Relaxed structures: TaN on AlSb(001)

The contact is strained to fit the semiconductor's face, in one or more orientations, and the learned potential PET-MAD chose the terminations. DFT then relaxed each cell, with the semiconductor's middle held.

A periodic cell with two interfaces (Al17N24Sb14Ta19), relaxed in r2SCAN:
74
Lattice="4.3701 4.3701 0 -4.3701 4.3701 0 -0.1343 2.2473 35.3211" pbc="T T T"
Al -2.185 6.555 0.772
Al 2.185 6.555 0.772
Sb -2.185 4.37 2.318
Sb 2.185 4.37 2.318
Al 0 4.37 3.863
Al 0 8.74 3.863
Sb 0 2.185 5.408
Sb 0 6.555 5.408
Al 2.211 6.509 6.949
Al -2.211 6.596 6.947
Sb -2.171 4.37 8.375
Sb 2.158 4.368 8.534
Al -0.804 7.526 10.44
Al 0.806 5.608 10.472
Ta -2.21 4.409 11.013
N -2.226 6.466 11.384
N 2.189 6.683 11.454
N 0.104 8.85 11.499
Ta 0.041 2.227 11.642
N -0.164 4.334 11.554
Ta 2.08 6.553 13.447
N 2.157 4.413 13.522
Ta -2.307 6.634 13.46
N -2.24 4.421 13.649
Ta -0.1 8.803 13.62
N -0.147 2.279 13.735
Ta 0.016 4.475 13.689
N -0.074 6.618 13.654
N -2.126 6.614 15.687
N 2.213 6.635 15.722
Ta 1.959 4.434 15.778
Ta 0.045 2.266 15.878
Ta -2.414 4.451 15.895
Ta 0.036 6.575 15.895
N -0.242 8.782 15.885
N -0.232 4.426 16.047
Ta -2.44 6.62 17.885
Ta 1.943 6.62 17.933
N 2.136 4.428 18.007
N -0.246 2.209 18.078
N -2.18 4.45 18.098
N -0.264 6.617 18.117
Ta 0.014 8.762 18.058
Ta -0.083 4.436 18.301
N -2.319 6.604 20.197
N 2.057 6.617 20.227
N -0.126 8.798 20.224
Ta -0.118 2.361 20.302
Ta -2.214 4.383 20.324
Ta 1.938 4.462 20.275
Ta -0.102 6.491 20.318
N -0.138 4.425 20.679
N 2.229 4.345 22.309
N -2.503 4.513 22.328
Al -0.141 8.798 22.289
N -0.034 2.083 22.359
N -0.245 6.776 22.368
Ta -2.335 6.634 22.785
Al 0.818 5.302 23.238
Al -1.089 3.555 23.254
Sb 2.05 6.605 25.242
Sb -2.32 6.627 25.419
Al -0.183 2.192 26.835
Al -0.085 6.673 26.833
Sb -0.136 4.434 28.339
Sb -0.134 8.802 28.415
Al -2.319 4.432 29.913
Al 2.051 4.432 29.913
Sb -2.319 6.617 31.458
Sb 2.051 6.617 31.458
Al -0.134 2.247 33.003
Al -0.134 6.617 33.003
Sb -0.134 4.432 34.549
Sb -0.134 8.802 34.549
